Relaxed structures: amorphous SiO2/HfO2 with an oxide layer of 75% Ti and 25% Pa

Each slab has the added oxide between SiO2 below and HfO2 above. Learned potentials melted, quenched and relaxed it. DFT then relaxed only its middle, for up to 12 steps.

A slab (Hf24O113Pa2Si24Ti6), relaxed in r2SCAN:
169
Lattice="10.5 0 0 0 10.5 0 0 0 29" pbc="T T F"
O 3.506 0.895 5.111
O 6.03 0.002 5.238
O 8.492 1.073 5.339
O 0.724 1.404 5.261
O 3.828 8.836 5.55
Si 4.524 10.298 5.774
Si 2.151 1.126 5.994
Si 9.848 1.529 6.118
O 1.508 7.546 6.111
Si 7.138 0.727 6.184
O 4.62 3.964 6.223
O 7.426 4.479 6.167
O 1.972 4.996 6.32
O 9.909 5.659 6.401
O 9.697 3.078 6.525
Si 2.565 8.672 6.594
O 1.912 10.171 6.716
O 6.497 2.115 6.754
Si 6.124 3.7 6.826
Si 0.924 6.165 6.785
O 2.488 2.455 6.89
Si 3.104 3.962 6.89
Si 8.919 4.444 6.873
O 4.598 0.019 7.412
O 9.974 0.565 7.431
O 7.571 10.186 7.367
O 3.237 8.404 8.069
Si 8.942 10.105 8.25
O 6.092 4.233 8.369
O 3.309 4.565 8.355
O 0.801 6.593 8.354
O 8.658 4.427 8.492
O 9.435 8.549 8.484
Si 4.135 9.627 8.697
O 0.752 4.073 8.912
Si 10.387 7.504 9.339
O 5.453 8.977 9.339
O 3.243 0.067 9.625
O 8.629 0.378 9.636
Si 2.274 4.047 9.558
Si 9.881 4.624 9.561
O 6.945 2.433 9.99
Si 6.364 3.948 9.956
O 2.433 2.531 10.15
O 9.659 6.211 10.079
O 0.69 8.319 10.47
Si 2.567 1.008 10.748
Si 7.628 1.141 10.659
O 2.238 5.225 10.664
O 5.002 4.14 10.841
Si 5.99 9.064 10.847
O 7.358 4.911 10.896
O 9.732 3.907 11.001
O 7.273 8.077 11.045
O 6.471 0.091 11.137
O 1.15 0.291 11.205
Si 0.473 9.392 11.702
O 4.804 8.668 11.828
O 9.329 9.48 11.885
O 3.563 0.98 12.004
Ti 8.773 5.087 12.001
O 8.341 1.522 12.056
Si 2.22 5.498 12.256
Si 8.242 8.313 12.325
Si 4.921 4.596 12.432
O 5.311 6.145 12.721
O 2.804 6.952 12.725
O 3.304 4.382 12.826
O 0.721 5.549 12.842
O 8.962 6.932 12.771
O 0.89 8.803 13.143
O 5.915 3.676 13.29
Ti 4.37 7.676 13.286
Ti 8.035 0.394 13.474
O 7.449 9.09 13.507
O 8.57 4.139 13.601
Ti 3.55 0.499 13.764
O 1.804 0.85 14.164
Hf 0.329 7.093 14.22
O 4.192 9.339 14.273
O 9.458 0.577 14.546
O 6.861 1.325 14.463
O 3.968 2.057 14.546
O 0.538 3.314 14.518
Ti 6.924 3.119 14.706
Ti 2.366 2.941 14.894
Si 9.675 4.088 14.896
O 4.573 6.865 15.244
O 9.866 5.638 15.302
O 1.927 7.082 15.407
O 2.908 4.624 15.512
O 9.874 8.4 15.518
Pa 0.531 0.044 15.751
Si 3.196 6.168 15.814
O 8.691 3.231 15.908
O 5.828 3.414 16.044
O 2.002 2.107 16.444
O 2.089 9.666 16.596
O 7.248 6.878 16.713
Pa 5.617 7.917 17.145
Hf 9.111 7.752 17.299
O 3.417 6.573 17.414
O 10.226 1.21 17.512
O 0.406 6.7 17.675
O 7.424 9.141 17.783
O 0.011 9.177 17.915
Hf 5.61 3.056 17.967
O 3.778 4.096 17.985
O 7.373 4.192 18
Hf 1.878 8.088 17.99
O 4.034 8.975 18.012
Hf 8.97 2.812 18.132
O 0.326 3.842 18.059
O 7.05 1.615 18.162
Hf 2.192 2.836 18.277
O 4.195 1.611 18.396
O 5.587 6.649 18.985
O 8.894 6.644 19.085
Hf 0.111 0.174 19.346
Hf 0.279 5.469 19.315
Hf 3.696 0.001 19.387
Hf 7.424 0.025 19.367
O 1.879 1.285 19.449
Hf 3.749 5.545 19.362
Hf 7.3 5.503 19.439
O 2.069 6.686 19.567
O 9.045 1.457 19.68
O 1.971 9.321 19.721
O 2.068 4.201 19.885
O 5.533 4.168 19.858
O 9.05 4.199 19.873
O 9.023 9.423 19.944
O 5.573 9.817 19.895
O 0.284 0.118 21.514
O 3.779 0.116 21.517
O 7.283 0.117 21.519
O 0.285 5.366 21.51
O 3.77 5.367 21.51
O 7.275 5.366 21.506
O 0.285 2.84 21.712
O 3.782 2.84 21.71
O 7.286 2.841 21.707
O 0.278 8.092 21.705
O 3.778 8.091 21.711
O 7.279 8.09 21.702
Hf 2.033 3.958 21.998
Hf 5.532 3.956 21.992
Hf 9.036 3.955 21.994
Hf 2.028 9.208 21.998
Hf 5.53 9.208 22.002
Hf 9.03 9.208 21.997
Hf 0.284 1.369 23.102
Hf 3.784 1.371 23.101
Hf 7.285 1.373 23.101
Hf 0.278 6.622 23.095
Hf 3.776 6.618 23.095
Hf 7.277 6.621 23.09
O 2.031 0.077 23.473
O 5.533 0.078 23.474
O 9.037 0.077 23.471
O 2.035 2.52 23.528
O 5.536 2.52 23.521
O 9.034 2.521 23.528
O 2.029 5.328 23.472
O 5.525 5.327 23.46
O 9.029 5.33 23.462
O 2.025 7.771 23.525
O 5.53 7.768 23.523
O 9.026 7.77 23.522

A slab (Hf24O113Pa2Si24Ti6), relaxed in r2SCAN:
169
Lattice="10.5 0 0 0 10.5 0 0 0 29" pbc="T T F"
O 4.682 3.587 5.208
O 3.889 1.062 5.292
O 7.399 4.626 5.32
O 5.248 6.187 5.285
O 4.439 8.883 5.382
O 2.062 2.992 5.645
O 0.279 1.008 5.724
Si 5.783 4.693 5.703
Si 3.622 2.554 5.931
O 9.86 3.636 5.896
O 8.658 9.953 5.981
O 9.553 6.292 6.054
Si 5.192 7.603 6.08
Si 4.602 10.347 6.089
Si 0.587 2.57 6.216
Si 8.778 4.847 6.22
O 6.201 0.14 6.257
O 6.732 8.081 6.357
O 0.325 8.695 6.491
Si 10.162 10.208 6.522
Si 7.301 9.563 6.759
Si 10.303 7.266 7.145
O 5.727 4.439 7.296
O 4.367 7.405 7.45
O 3.867 2.398 7.55
O 4.069 10.345 7.634
O 0.714 2.523 7.832
O 8.222 4.952 7.767
O 1.017 6.368 7.761
O 10.142 0.188 8.076
O 9.318 7.638 8.389
O 7.586 9.566 8.362
Si 6.739 4.906 8.453
Si 4.22 1.172 8.576
Si 10.347 1.604 8.843
O 8.65 1.984 8.839
O 5.824 1.37 8.945
Si 4.479 6.776 8.924
O 3.214 5.775 9.133
O 5.99 6.181 9.132
Si 1.599 5.945 9.225
Si 8.564 8.649 9.435
Si 7.169 2.126 9.542
O 6.789 3.722 9.553
O 3.336 1.319 9.882
O 1.076 4.571 9.91
O 4.259 7.967 9.985
O 1.093 7.122 10.235
O 0.209 2.171 10.295
O 9.304 9.845 10.345
O 1.387 10.315 10.526
O 8.274 7.561 10.65
Si 0.104 3.714 10.879
O 9.192 4.488 11.02
Si 2.744 0.498 11.117
O 7.271 1.594 11.08
Si 0.023 10.061 11.38
Si 3.981 8.3 11.533
O 3.77 9.89 11.63
Si 1.162 7.401 11.835
Hf 8.764 6.136 12.033
O 2.72 7.508 12.169
O 0.292 8.708 12.19
O 2.412 1.472 12.353
O 0.583 3.364 12.402
O 5.237 7.886 12.377
O 10.417 0.712 12.535
O 0.282 6.284 12.624
Ti 6.932 1.803 12.849
Si 0.977 1.893 12.974
O 7.111 6.333 12.988
O 7.035 3.502 13.313
Si 6.107 7.391 13.609
O 5.399 1.19 13.671
O 8.297 1.434 14.033
O 9.129 5.096 14.154
O 6.763 8.825 14.175
O 9.203 7.884 14.432
O 1.099 2.09 14.578
Ti 0.07 6.405 14.736
O 1.387 7.645 14.684
Hf 8.349 3.394 14.786
O 5.344 6.841 14.911
Si 5.06 0.606 15.132
O 4.294 9.703 15.122
Pa 8.372 9.454 15.34
O 3.575 4.026 15.39
O 0.885 4.796 15.398
Ti 1.881 3.401 15.672
O 6.522 0.474 15.975
O 4.144 1.627 16.047
O 6.739 3.343 16.082
O 10.349 9.908 16.192
Hf 5.141 8.284 16.271
Ti 4.918 3.442 16.447
Hf 1.417 8.489 16.504
O 9.011 2.288 16.588
O 10.417 6.993 16.569
O 3.254 7.662 16.7
O 7.294 8.127 16.762
Ti 7.321 1.73 17.387
O 1.712 2.569 17.378
O 1.925 10.407 17.563
O 8.392 0.14 17.769
Pa 0.048 1.055 17.787
O 4.677 4.703 17.792
O 4.875 9.86 17.806
O 8.782 5.308 17.994
O 5.383 2.267 18.054
O 1.674 5.242 18.107
O 5.325 7.178 18.085
Hf 3.619 0.905 18.189
Ti 0.051 6.496 18.373
Hf 7.337 6.776 18.376
Hf 3.311 6.583 18.47
O 1.388 7.726 18.455
O 9.185 7.739 18.835
O 7.651 2.55 18.967
O 10.437 2.799 19.277
O 3.318 2.635 19.468
Hf 1.688 3.844 19.5
Hf 5.054 3.774 19.549
Hf 8.775 4.053 19.552
Hf 5.108 9.01 19.647
Hf 8.456 9.527 19.597
O 10.214 0.118 19.699
O 6.869 5.114 19.839
O 6.962 8.039 19.846
O 3.603 7.797 19.918
O 3.747 0.111 19.979
O 3.497 5.104 20.017
O 10.469 5.314 20.011
O 6.831 0.054 20.052
O 1.69 4.115 21.659
O 5.189 4.114 21.659
O 8.684 4.116 21.661
O 1.7 9.365 21.655
O 5.201 9.364 21.66
O 8.695 9.367 21.656
O 1.692 1.394 21.849
O 5.194 1.393 21.856
O 8.692 1.397 21.853
O 1.694 6.643 21.853
O 5.196 6.644 21.855
O 8.695 6.644 21.854
Hf 3.443 0.28 22.139
Hf 6.944 0.28 22.142
Hf 10.442 0.281 22.135
Hf 3.443 5.53 22.14
Hf 6.943 5.529 22.143
Hf 10.443 5.53 22.142
Hf 1.69 2.866 23.242
Hf 5.19 2.868 23.244
Hf 8.69 2.866 23.246
Hf 1.696 8.118 23.241
Hf 5.198 8.117 23.245
Hf 8.697 8.117 23.243
O 3.439 4.165 23.616
O 6.933 4.162 23.619
O 10.435 4.162 23.616
O 3.448 9.416 23.616
O 6.949 9.413 23.618
O 10.446 9.413 23.608
O 3.438 1.722 23.665
O 6.941 1.719 23.67
O 10.442 1.719 23.666
O 3.445 6.974 23.665
O 6.947 6.97 23.67
O 10.447 6.971 23.669

A slab (Hf24O113Pa2Si24Ti6), relaxed in r2SCAN:
169
Lattice="10.5 0 0 0 10.5 0 0 0 29" pbc="T T F"
O 6.951 3.549 5.129
O 6.337 0.711 5.199
O 4.456 2.57 5.5
O 8.089 6.135 5.455
O 9.718 8.455 5.511
Si 6.037 2.273 5.64
O 7.079 8.586 5.681
O 1.895 8.942 5.663
O 0.237 0.528 5.806
Si 8.378 7.651 6.047
O 2.039 2.406 6.136
Si 7.242 4.876 6.101
Si 0.393 9.435 6.105
Si 6.135 9.835 6.12
O 3.613 6.975 6.191
O 4.548 9.423 6.17
O 5.799 5.492 6.495
Si 3.227 8.515 6.518
O 9.952 2.892 6.627
Si 0.662 1.818 6.712
Si 3.451 2.865 6.755
O 3.433 4.455 7.037
Si 4.321 5.8 7.061
O 6.229 2.314 7.238
O 8.01 4.345 7.446
O 8.595 7.397 7.634
O 6.647 10.227 7.618
O 0.296 9.447 7.718
Si 8.977 3.139 7.91
O 2.76 8.645 8.092
Si 6.831 1.205 8.239
O 3.767 2.085 8.172
O 0.946 1.65 8.323
O 8.358 1.677 8.341
O 4.397 6.359 8.557
Si 1.286 8.733 8.78
O 0.512 7.299 8.956
Si 9.369 7.425 9.04
O 9.911 3.537 9.155
O 5.943 1.511 9.56
Si 4.518 2.312 9.623
Si 0.584 2.528 9.638
O 9.058 8.893 9.689
O 4.722 3.933 9.842
O 8.838 6.16 9.888
Si 4.475 5.553 10.02
O 1.423 9.571 10.122
O 1.647 3.534 10.317
O 0.174 1.407 10.783
O 3.697 1.578 10.82
O 3.028 5.694 10.832
O 5.732 6.246 10.807
Si 8.529 9.512 11.098
O 8.004 0.527 11.222
Si 9.166 5.415 11.307
Si 0.751 10.42 11.295
Si 1.737 4.795 11.361
O 8.93 3.817 11.464
O 0.307 5.627 11.48
O 7.372 8.469 11.465
Si 6.717 7.038 11.873
O 9.966 9.678 11.966
Si 3.465 0.759 12.225
O 4.345 9.885 12.232
O 1.9 0.254 12.33
O 8.018 6.114 12.268
Pa 8.794 2.04 12.606
O 2.004 4.3 12.875
O 5.709 7.525 13.032
O 6.965 2.566 13.191
Si 4.776 8.82 13.413
O 3.538 1.76 13.482
O 3.457 8.043 13.96
O 8.957 3.772 14.287
O 5.635 9.775 14.391
O 8.57 1.134 14.526
Hf 2.206 2.868 14.515
Pa 2.53 6.217 14.589
O 0.59 1.747 14.687
O 3.769 4.443 14.771
Ti 7.372 2.81 15.034
O 0.847 7.301 15.023
O 1.03 4.545 15.374
O 6.375 4.21 15.496
O 9.397 9.423 15.472
O 5.732 1.736 15.678
Si 5.489 0.068 15.792
Ti 10.031 0.63 15.771
Ti 9.727 4.481 15.865
Ti 4.777 3.479 16.024
O 8.976 6.093 16.167
O 3.077 2.556 16.331
Ti 0.174 8.444 16.275
O 1.164 9.977 16.266
O 4 10.212 16.302
O 8.628 2.897 16.536
O 3.269 6.517 16.457
O 6.678 10.049 16.731
O 9.617 0.662 17.61
O 4.729 3.953 17.77
Hf 2.763 10.001 17.789
O 9.829 4.523 17.915
O 9.484 8.249 17.857
O 1.482 8.11 17.962
Hf 8.405 6.339 18.111
O 1.644 1.236 18.156
O 7.274 4.603 18.241
O 7.029 7.89 18.178
Hf 7.995 9.852 18.166
O 7.292 1.387 18.396
Ti 8.296 3.009 18.417
O 2.089 4.669 18.352
Hf 2.893 6.626 18.4
Hf 3.016 2.766 18.503
O 4.111 0.875 18.653
O 3.96 8.503 18.689
O 4.485 6.19 19.517
Hf 0.25 1.011 19.587
Hf 0.476 4.629 19.587
Hf 5.714 4.579 19.611
Hf 5.669 7.941 19.626
Hf 0.219 8.223 19.645
Hf 5.723 1.322 19.691
O 9.643 2.773 19.661
O 9.689 6.387 19.666
O 9.471 9.885 19.846
O 6.592 9.863 19.925
O 4.436 2.978 20.002
O 1.594 9.857 20.014
O 1.633 2.858 20.11
O 6.989 2.983 20.147
O 1.645 6.492 20.094
O 6.917 6.316 20.15
O 0.484 1.137 21.748
O 0.484 4.638 21.749
O 5.733 1.137 21.755
O 5.733 4.637 21.755
O 0.485 8.136 21.75
O 5.734 8.136 21.754
O 3.012 4.632 21.948
O 8.26 4.633 21.949
O 3.013 8.132 21.946
O 3.011 1.132 21.95
O 8.259 1.132 21.95
O 8.262 8.131 21.95
Hf 1.899 2.882 22.233
Hf 7.148 2.882 22.239
Hf 1.899 6.382 22.232
Hf 7.148 6.382 22.239
Hf 1.9 9.882 22.234
Hf 7.149 9.881 22.239
Hf 4.484 1.131 23.339
Hf 9.737 1.131 23.334
Hf 4.484 4.631 23.339
Hf 9.736 4.632 23.335
Hf 4.484 8.13 23.337
Hf 9.737 8.13 23.336
O 0.531 2.883 23.705
O 5.78 2.884 23.713
O 0.532 6.385 23.707
O 5.78 6.385 23.712
O 0.531 9.886 23.706
O 5.78 9.884 23.711
O 3.339 2.883 23.761
O 8.591 2.882 23.761
O 3.338 6.382 23.76
O 8.591 6.381 23.763
O 3.339 9.882 23.761
O 8.591 9.881 23.762

A slab (Hf24O113Pa2Si24Ti6), relaxed in r2SCAN:
169
Lattice="10.5 0 0 0 10.5 0 0 0 29" pbc="T T F"
O 7.549 8.555 5.1
O 10.416 8.448 5.236
O 9.002 6.321 5.281
O 5.518 10.246 5.444
O 6.22 2.295 5.631
Si 8.935 7.883 5.641
O 3.552 1.296 5.741
O 8.865 1.651 5.824
O 2.024 6.709 5.893
O 2.268 9.375 5.853
O 0.997 1.225 5.97
O 0.493 4.634 6.039
Si 5.123 1.172 6.121
O 8.237 4.099 6.091
Si 1.264 8.144 6.14
Si 6.49 9.203 6.178
Si 7.66 2.62 6.343
Si 9.44 5.14 6.309
Si 2.34 0.419 6.375
Si 10.136 1.412 6.794
Si 1.809 5.321 6.76
O 5.609 8.139 7.034
O 3.163 4.462 7.062
O 8.773 8.165 7.249
O 7.305 10.165 7.227
O 9.89 0.076 7.673
O 0.75 8.021 7.689
O 5.156 1.197 7.759
O 10.246 2.674 7.823
O 9.471 5.821 7.787
O 7.465 2.416 7.947
O 2.434 0.303 7.985
Si 8.641 9.618 7.951
O 1.423 5.681 8.313
O 5.323 3.706 8.459
Si 4.047 4.688 8.454
O 4.529 6.225 8.465
Si 0.167 6.698 8.485
Si 5.025 7.752 8.51
Si 6.013 2.256 8.656
O 3.753 8.69 8.926
Si 2.862 9.963 9.307
Si 10.299 2.528 9.468
O 8.33 9.43 9.506
O 6.193 7.857 9.595
O 0.926 3.558 9.913
O 3.347 4.401 9.866
O 10.309 7.108 9.979
O 1.526 9.391 10.008
O 0.126 1.056 10.063
O 6.118 1.947 10.231
O 8.948 2.952 10.243
O 3.537 0.439 10.457
Si 7.279 8.635 10.473
Si 2.179 3.93 10.837
Si 0.604 10.31 10.969
O 8.141 7.571 11.338
Si 9.749 7.742 11.362
O 6.583 9.709 11.423
O 9.985 9.339 11.577
O 2.558 2.609 11.667
Si 6.168 2.579 11.72
Si 8.873 3.292 11.832
Si 2.924 1.065 11.855
O 1.762 5.117 11.861
O 7.311 3.718 12.039
O 9.705 4.613 12.112
O 1.528 0.324 12.195
O 4.919 3.456 12.186
O 10.492 7.006 12.573
Si 0.415 5.461 12.712
O 6.533 1.397 12.767
O 9.22 2.057 12.808
O 4.552 8.591 12.789
Ti 5.589 10.092 12.879
O 3.971 0.815 13.094
Ti 5.495 4.515 13.624
O 6.027 6.254 13.623
O 3.833 5.235 13.876
Ti 4.43 7.191 13.918
Hf 8.193 0.985 14.152
O 0.642 5.06 14.248
O 2.552 7.203 14.413
O 6.648 9.965 14.356
O 2.5 2.953 14.78
Ti 2.319 4.71 14.844
O 5.603 3.486 15.098
O 2.426 10.099 15.142
O 9.561 0.02 15.156
Hf 3.425 1.242 15.236
O 4.661 8.045 15.528
O 7.886 2.181 15.629
O 0.236 8.075 15.806
O 7.982 8.495 15.984
O 7.55 5.077 16.088
Pa 2.295 8.268 16.134
O 5.038 0.496 16.177
Hf 6.112 9.174 16.426
Ti 6.92 3.412 16.478
O 2.312 5.276 16.568
Ti 9.79 9.43 16.59
Hf 8.182 6.714 16.954
O 2.842 1.564 17.2
O 1.183 9.649 17.538
O 6.296 7.41 17.609
O 10.159 6.182 17.658
O 5.554 2.714 17.757
O 3.907 9.261 17.871
O 9.578 0.472 17.987
Hf 4.514 0.809 18.23
O 0.588 3.203 18.161
Hf 1.195 5.202 18.195
O 9.083 8.483 18.163
O 6.575 10.245 18.188
Hf 1.107 1.084 18.314
O 7.962 3.517 18.299
O 2.308 6.96 18.693
O 7.971 6.025 18.905
O 2.676 0.363 19.435
Hf 8.21 10.234 19.384
Hf 6.368 3.079 19.549
Hf 9.516 3.101 19.547
Hf 6.298 6.943 19.574
Hf 9.503 7.106 19.65
Pa 2.786 8.748 19.695
O 5.204 1.516 20.026
O 7.927 1.686 19.972
O 5.724 4.992 20.042
O 10.449 5.041 20.018
O 0.177 1.53 20.085
O 0.471 8.44 20.134
O 4.918 8.351 20.101
O 7.76 8.306 20.177
O 3.941 3.233 21.742
O 9.193 3.236 21.732
O 3.942 6.73 21.741
O 9.194 6.728 21.732
O 3.946 10.229 21.74
O 9.197 10.228 21.732
O 1.221 3.224 21.934
O 6.468 3.228 21.937
O 1.221 6.724 21.936
O 6.47 6.727 21.938
O 1.223 10.225 21.931
O 6.471 10.227 21.933
Hf 0.111 1.474 22.216
Hf 5.358 1.477 22.226
Hf 0.107 4.975 22.219
Hf 5.356 4.978 22.227
Hf 0.11 8.473 22.217
Hf 5.359 8.478 22.225
Hf 2.691 3.223 23.326
Hf 7.946 3.228 23.32
Hf 2.693 6.723 23.326
Hf 7.947 6.726 23.321
Hf 2.693 10.223 23.323
Hf 7.947 10.226 23.317
O 1.546 1.472 23.747
O 3.989 1.477 23.697
O 6.801 1.476 23.747
O 9.241 1.479 23.686
O 1.545 4.972 23.749
O 3.986 4.978 23.7
O 9.239 4.98 23.693
O 1.546 8.475 23.747
O 3.988 8.476 23.697
O 6.8 8.479 23.748
O 9.241 8.476 23.688
O 6.799 4.977 23.75

A slab (Hf24O113Pa2Si24Ti6), relaxed in r2SCAN:
169
Lattice="10.5 0 0 0 10.5 0 0 0 29" pbc="T T F"
O 6.747 2.186 5.248
O 5.884 4.93 5.162
O 7.482 9.965 5.314
O 4.007 6.961 5.446
O 6.456 7.503 5.46
O 4.28 2.982 5.611
O 2.395 1.121 5.73
O 2.08 8.963 5.654
Si 5.82 3.424 5.817
O 1.711 3.65 5.814
O 1.597 6.34 5.783
Si 5.43 6.338 5.889
Si 7.099 0.85 6.114
Si 2.645 7.499 6.136
Si 7.484 8.54 6.126
O 9.919 5.189 6.233
O 8.898 7.745 6.172
Si 2.865 2.581 6.251
Si 1.023 4.974 6.425
Si 1.762 10.338 6.485
O 0.201 0.15 6.814
O 5.765 0.5 7.014
O 8.332 1.097 7.134
Si 9.241 6.435 7.063
O 6.34 3.605 7.358
O 5.428 6.012 7.504
O 2.886 7.628 7.74
O 7.07 8.876 7.674
O 7.943 5.783 7.754
Si 9.657 0.679 7.944
O 3.097 2.569 7.85
O 2.472 10.2 7.928
O 1.308 4.886 8.027
Si 6.574 5.019 8.141
O 10.321 6.966 8.184
Si 6.027 9.979 8.264
O 10.076 2.051 8.739
Si 3.154 8.936 8.662
O 4.735 9.194 8.792
O 9.257 9.993 8.977
Si 0.702 5.951 9.119
Si 3.019 2.741 9.447
O 6.547 0.37 9.473
O 6.404 4.742 9.698
O 2.054 1.527 9.908
O 4.577 2.694 9.853
O 1.777 6.709 10.028
Si 0.465 1.647 10.176
O 2.717 8.959 10.214
O 2.359 3.993 10.286
O 10.463 5.117 10.321
Si 5.74 3.559 10.572
Si 9.28 9.865 10.603
O 0.122 0.243 10.909
Si 6.731 0.869 10.983
O 6.878 2.491 10.999
O 9.324 8.347 11.111
Si 1.006 4.207 11.203
Si 2.3 7.731 11.152
O 0.235 2.775 11.318
O 8.105 0.15 11.419
O 5.041 4.319 11.808
O 5.485 0.469 11.912
O 3.348 6.964 12.126
O 1.244 8.208 12.31
O 1.355 4.593 12.742
Ti 9.569 7.945 12.931
O 3.782 2.247 13.004
O 3.246 10.12 12.972
Si 4.429 0.696 13.115
Si 4.591 3.669 13.198
Ti 1.504 9.812 13.55
O 9.975 9.518 13.686
O 1.158 1.039 13.824
O 7.997 8.079 13.771
O 5.921 3.387 14.077
O 3.755 4.702 14.141
Pa 2.531 6.66 14.069
Hf 1.203 2.924 14.161
O 0.022 6.814 14.184
O 5.239 0.584 14.506
O 9.903 3.013 14.883
O 4.367 7.441 14.85
O 1.818 8.696 14.927
Ti 8.4 9.483 14.971
O 8.345 0.817 15.069
O 2.232 2.87 15.738
Si 8.931 2.141 15.83
Pa 5.519 4.133 16.007
O 1.749 6.205 16.004
Ti 0.002 7.222 16.008
O 6.699 9.267 15.997
O 6.354 6.17 16.212
Ti 5.596 0.536 16.302
O 7.609 3.03 16.287
Ti 5.341 7.853 16.285
O 9.414 8.831 16.304
O 9.294 6.163 16.621
O 4.745 2.196 16.694
O 4.317 9.94 16.865
O 3.828 4.693 17.17
O 9.553 1.789 17.305
O 3.882 7.558 17.54
Hf 2.743 2.668 17.676
O 6.953 0.743 17.79
O 1.24 7.865 17.914
O 1.894 0.785 18.014
O 6.424 4.285 18.034
Hf 7.7 6.035 18.004
O 6.409 7.797 18.014
O 1.424 4.225 18.075
Hf 2.486 6.004 18.079
Hf 2.762 9.396 18.133
Hf 7.689 9.415 18.375
Hf 7.86 2.629 18.454
O 8.887 4.535 18.69
O 8.795 7.484 18.884
O 3.914 2.91 19.236
O 9.467 9.867 19.189
Hf 0.303 0.886 19.467
Hf 0.104 4.101 19.626
O 3.921 5.978 19.596
Hf 0.045 7.995 19.607
O 3.902 9.208 19.622
Hf 5.206 4.238 19.69
Hf 5.175 7.699 19.653
O 9.398 2.335 19.77
O 1.029 6.084 19.858
O 1.388 2.542 20.03
O 6.604 6.043 19.97
O 6.708 9.282 20.023
O 1.35 9.566 19.973
O 6.675 2.774 20.058
O 0.203 0.8 21.69
O 5.455 0.798 21.692
O 0.2 4.288 21.701
O 5.45 4.287 21.694
O 0.202 7.786 21.69
O 5.453 7.788 21.688
O 2.728 0.79 21.881
O 7.978 0.794 21.889
O 2.724 4.287 21.895
O 7.976 4.291 21.898
O 2.724 7.784 21.879
O 7.975 7.792 21.886
Hf 1.608 2.538 22.18
Hf 6.86 2.541 22.182
Hf 1.608 6.035 22.18
Hf 6.86 6.04 22.177
Hf 1.612 9.538 22.167
Hf 6.863 9.542 22.176
Hf 4.194 0.787 23.272
Hf 9.447 0.791 23.275
Hf 4.195 4.285 23.277
Hf 9.444 4.29 23.284
Hf 4.193 7.785 23.267
Hf 9.444 7.791 23.273
O 5.484 6.039 23.644
O 0.236 9.542 23.635
O 5.484 9.539 23.639
O 0.236 2.537 23.654
O 3.045 2.533 23.706
O 5.484 2.539 23.651
O 8.296 2.54 23.711
O 0.234 6.042 23.651
O 3.046 6.04 23.703
O 8.294 6.045 23.705
O 3.045 9.535 23.693
O 8.297 9.541 23.703
